Relaxed structures from a DFT study of Co (P63/mmc); under a constant hydrostatic pressure of 4 GPa, in tension along [2-1-10]

They can include metastable forms, forms that only their symmetry keeps from distorting, and reference structures, such as a clean host or a free molecule. Many lattices were held, and may come from another functional.

The crystal (Co, net moment 3.1 μB), relaxed in PBEsol with the lattice free, under a hydrostatic pressure of 4 GPa:
{"group": "P6_3/mmc", "cell": {"a": 2.445, "c": 3.948}, "sites": [["Co", "2c", "1/3", "2/3", 0.25]]}

The crystal (Co, net moment 3.1 μB), relaxed in PBEsol with its tensile strain held at 1% and its other strains free, under a hydrostatic pressure of 4 GPa:
{"group": "Cmcm", "cell": {"a": 2.469, "b": 4.217, "c": 3.941}, "sites": [["Co", "4c", 0, 0.3317, 0.25]]}

The crystal (Co, net moment 3.1 μB), relaxed in PBEsol with its tensile strain held at 2.5% and its other strains free, under a hydrostatic pressure of 4 GPa:
{"group": "Cmcm", "cell": {"a": 2.506, "b": 4.19, "c": 3.932}, "sites": [["Co", "4c", 0, 0.3291, 0.75]]}

The crystal (Co, net moment 3.1 μB), relaxed in PBEsol with its tensile strain held at 5% and its other strains free, under a hydrostatic pressure of 4 GPa:
{"group": "Cmcm", "cell": {"a": 2.567, "b": 4.144, "c": 3.915}, "sites": [["Co", "4c", 0, 0.1757, 0.75]]}

The crystal (Co, net moment 3.2 μB), relaxed in PBEsol with its tensile strain held at 7.5% and its other strains free, under a hydrostatic pressure of 4 GPa:
{"group": "Cmcm", "cell": {"a": 2.628, "b": 4.093, "c": 3.895}, "sites": [["Co", "4c", 0, 0.3186, 0.25]]}

The crystal (Co, net moment 3.2 μB), relaxed in PBEsol with its tensile strain held at 10% and its other strains free, under a hydrostatic pressure of 4 GPa:
{"group": "Cmcm", "cell": {"a": 2.689, "b": 4.04, "c": 3.869}, "sites": [["Co", "4c", 0, 0.3117, 0.25]]}

The crystal (Co, net moment 3.2 μB), relaxed in PBEsol with its tensile strain held at 6.25% and its other strains free, under a hydrostatic pressure of 4 GPa:
{"group": "Cmcm", "cell": {"a": 2.598, "b": 4.118, "c": 3.905}, "sites": [["Co", "4c", 0, 0.3215, 0.25]]}

The crystal (Co, net moment 3.2 μB), relaxed in PBEsol with its tensile strain held at 8.35% and its other strains free, under a hydrostatic pressure of 4 GPa:
{"group": "Cmcm", "cell": {"a": 2.649, "b": 4.075, "c": 3.887}, "sites": [["Co", "4c", 0, 0.1836, 0.75]]}

The crystal (Co, net moment 3.5 μB), relaxed in r2SCAN with the lattice free, under a hydrostatic pressure of 4 GPa:
{"group": "P6_3/mmc", "cell": {"a": 2.456, "c": 3.99}, "sites": [["Co", "2c", "1/3", "2/3", 0.25]]}

The crystal (Co, net moment 3.5 μB), relaxed in r2SCAN with its tensile strain held at 1% and its other strains free, under a hydrostatic pressure of 4 GPa:
{"group": "Cmcm", "cell": {"a": 2.48, "b": 4.227, "c": 3.986}, "sites": [["Co", "4c", 0, 0.1707, 0.25]]}

The crystal (Co, net moment 3.5 μB), relaxed in r2SCAN with its tensile strain held at 2.5% and its other strains free, under a hydrostatic pressure of 4 GPa:
{"group": "Cmcm", "cell": {"a": 2.517, "b": 4.189, "c": 3.979}, "sites": [["Co", "4c", 0, 0.1767, 0.75]]}

The crystal (Co, net moment 3.5 μB), relaxed in r2SCAN with its tensile strain held at 1.75% and its other strains free, under a hydrostatic pressure of 4 GPa:
{"group": "Cmcm", "cell": {"a": 2.499, "b": 4.208, "c": 3.983}, "sites": [["Co", "4c", 0, 0.1736, 0.75]]}

The crystal (Co, net moment 3.5 μB), relaxed in r2SCAN with its tensile strain held at 2.13% and its other strains free, under a hydrostatic pressure of 4 GPa:
{"group": "Cmcm", "cell": {"a": 2.508, "b": 4.198, "c": 3.981}, "sites": [["Co", "4c", 0, 0.1752, 0.75]]}

The crystal (Co, net moment 3.5 μB), relaxed in r2SCAN with its tensile strain held at 3.75% and its other strains free, under a hydrostatic pressure of 4 GPa:
{"group": "Cmcm", "cell": {"a": 2.548, "b": 4.153, "c": 3.974}, "sites": [["Co", "4c", 0, 0.1833, 0.25]]}

The crystal (Co, net moment 3.5 μB), relaxed in r2SCAN with its tensile strain held at 3.12% and its other strains free, under a hydrostatic pressure of 4 GPa:
{"group": "Cmcm", "cell": {"a": 2.533, "b": 4.172, "c": 3.977}, "sites": [["Co", "4c", 0, 0.1797, 0.75]]}

The crystal (Co, net moment 3.2 μB), relaxed in RPBE with the lattice free, under a hydrostatic pressure of 4 GPa:
{"group": "P6_3/mmc", "cell": {"a": 2.5, "c": 4.043}, "sites": [["Co", "2c", "1/3", "2/3", 0.25]]}

The crystal (Co, net moment 3.2 μB), relaxed in RPBE with its tensile strain held at 1% and its other strains free, under a hydrostatic pressure of 4 GPa:
{"group": "Cmcm", "cell": {"a": 2.525, "b": 4.312, "c": 4.038}, "sites": [["Co", "4c", 0, 0.1686, 0.25]]}

The crystal (Co, net moment 3.3 μB), relaxed in RPBE with its tensile strain held at 2.5% and its other strains free, under a hydrostatic pressure of 4 GPa:
{"group": "Cmcm", "cell": {"a": 2.563, "b": 4.283, "c": 4.027}, "sites": [["Co", "4c", 0, 0.1714, 0.25]]}

The crystal (Co, net moment 3.3 μB), relaxed in RPBE with its tensile strain held at 5% and its other strains free, under a hydrostatic pressure of 4 GPa:
{"group": "Cmcm", "cell": {"a": 2.625, "b": 4.231, "c": 4.011}, "sites": [["Co", "4c", 0, 0.1773, 0.75]]}

The crystal (Co, net moment 3.3 μB), relaxed in RPBE with its tensile strain held at 7.5% and its other strains free, under a hydrostatic pressure of 4 GPa:
{"group": "Cmcm", "cell": {"a": 2.688, "b": 4.176, "c": 3.99}, "sites": [["Co", "4c", 0, 0.1844, 0.25]]}

The crystal (Co, net moment 3.4 μB), relaxed in RPBE with its tensile strain held at 10% and its other strains free, under a hydrostatic pressure of 4 GPa:
{"group": "Cmcm", "cell": {"a": 2.75, "b": 4.12, "c": 3.962}, "sites": [["Co", "4c", 0, 0.1934, 0.25]]}

The crystal (Co, net moment 3.3 μB), relaxed in RPBE with its tensile strain held at 6.25% and its other strains free, under a hydrostatic pressure of 4 GPa:
{"group": "Cmcm", "cell": {"a": 2.656, "b": 4.204, "c": 4.001}, "sites": [["Co", "4c", 0, 0.1807, 0.75]]}

The crystal (Co, net moment 3.3 μB), relaxed in RPBE with its tensile strain held at 8.75% and its other strains free, under a hydrostatic pressure of 4 GPa:
{"group": "Cmcm", "cell": {"a": 2.719, "b": 4.148, "c": 3.975}, "sites": [["Co", "4c", 0, 0.1886, 0.25]]}

The crystal (Co, net moment 3.3 μB), relaxed in RPBE with its tensile strain held at 8.12% and its other strains free, under a hydrostatic pressure of 4 GPa:
{"group": "Cmcm", "cell": {"a": 2.703, "b": 4.162, "c": 3.983}, "sites": [["Co", "4c", 0, 0.1864, 0.75]]}

The crystal (Co, net moment 3.3 μB), relaxed in RPBE with its tensile strain held at 7.05% and its other strains free, under a hydrostatic pressure of 4 GPa:
{"group": "Cmcm", "cell": {"a": 2.676, "b": 4.186, "c": 3.994}, "sites": [["Co", "4c", 0, 0.1831, 0.25]]}
